Relaxed point defects in ZrNi5 (F-43m)

Each is one defect in a periodic cell, named by the atoms that it adds and removes. Nearby atoms may have rearranged, and its site needn't be the most stable one. Unless it was free, the lattice is the bulk crystal's, which may come from another functional.

One Zr vacancy (Ni40Zr7, net moment 15.4 μB), relaxed in r2SCAN:
47
Lattice="6.6474 0 -6.6474 -6.6474 -6.6474 0 0 6.6474 -6.6474" pbc="T T T"
Ni 1.642 1.642 -11.652
Ni 5.005 5.005 -11.652
Ni 0.815 -0.815 -10.82
Ni -0.815 0.815 -10.82
Ni 4.145 2.502 -10.793
Ni 2.502 4.145 -10.793
Ni -0.823 -0.823 -9.161
Ni 0.823 0.823 -9.161
Ni 2.502 2.502 -9.15
Ni 4.145 4.145 -9.15
Ni 1.651 -1.651 -8.299
Ni 5.005 1.642 -8.29
Ni -1.651 1.651 -8.299
Ni 1.642 5.005 -8.29
Ni 0.815 -4.172 -7.462
Ni -0.823 -2.514 -7.47
Ni -2.514 -0.823 -7.47
Ni 4.172 -0.815 -7.462
Ni -4.172 0.815 -7.462
Ni 2.514 0.823 -7.47
Ni 0.823 2.514 -7.47
Ni -0.815 4.172 -7.462
Zr -3.324 -3.324 -6.646
Zr 0 0 -6.647
Ni -0.815 -4.172 -5.833
Ni 0.823 -2.514 -5.824
Ni -4.172 -0.815 -5.833
Ni 2.514 -0.823 -5.824
Ni -2.514 0.823 -5.824
Ni 4.172 0.815 -5.833
Ni -0.823 2.514 -5.824
Ni 0.815 4.172 -5.833
Ni -1.651 -1.651 -4.996
Ni 1.651 1.651 -4.996
Ni -2.498 -4.149 -4.149
Ni -4.149 -2.498 -4.149
Ni 0.823 -0.823 -4.133
Ni -0.823 0.823 -4.133
Zr -3.324 -6.646 -3.324
Zr -6.646 -3.324 -3.324
Zr -0.002 -3.324 -3.324
Zr -3.324 -0.002 -3.324
Ni -4.149 -4.149 -2.498
Ni -2.498 -2.498 -2.498
Ni -0.815 -0.815 -2.475
Ni 0.815 0.815 -2.475
Zr -3.324 -3.324 -0.002

One Ni vacancy (Ni39Zr8, net moment 13 μB), relaxed in r2SCAN:
47
Lattice="6.6474 0 -6.6474 -6.6474 -6.6474 0 0 6.6474 -6.6474" pbc="T T T"
Zr 3.327 3.327 -13.285
Ni 1.635 1.635 -11.66
Ni 5.004 5.004 -11.658
Ni 0.817 -0.823 -10.79
Ni -0.823 0.817 -10.79
Ni 4.168 2.551 -10.743
Ni 2.551 4.168 -10.743
Zr -0.007 -3.317 -9.964
Zr -3.317 -0.007 -9.964
Zr 3.327 0.01 -9.967
Zr 0.01 3.327 -9.967
Ni -0.843 -0.843 -9.156
Ni 0.83 0.83 -9.155
Ni 2.551 2.551 -9.126
Ni 1.665 -1.658 -8.305
Ni 5.004 1.637 -8.29
Ni -1.658 1.665 -8.305
Ni 1.637 5.004 -8.29
Ni 0.817 -4.143 -7.471
Ni -0.843 -2.509 -7.49
Ni -2.509 -0.843 -7.49
Ni 4.14 -0.826 -7.473
Ni -4.143 0.817 -7.471
Ni 2.51 0.829 -7.468
Ni 0.829 2.51 -7.468
Ni -0.826 4.14 -7.473
Zr -3.317 -3.317 -6.655
Zr 0.005 0.005 -6.642
Ni -0.823 -4.143 -5.83
Ni 0.83 -2.507 -5.817
Ni -4.143 -0.823 -5.83
Ni 2.51 -0.82 -5.819
Ni -2.507 0.83 -5.817
Ni 4.148 0.82 -5.827
Ni -0.82 2.51 -5.819
Ni 0.82 4.148 -5.827
Ni -1.658 -1.658 -4.982
Ni 1.667 1.667 -4.981
Ni -2.505 -4.149 -4.149
Ni -4.149 -2.505 -4.149
Ni 0.829 -0.82 -4.137
Ni -0.82 0.829 -4.137
Ni -4.149 -4.149 -2.505
Ni -2.506 -2.506 -2.506
Ni -0.826 -0.826 -2.507
Ni 0.82 0.82 -2.5
Zr -6.647 -6.647 0.001
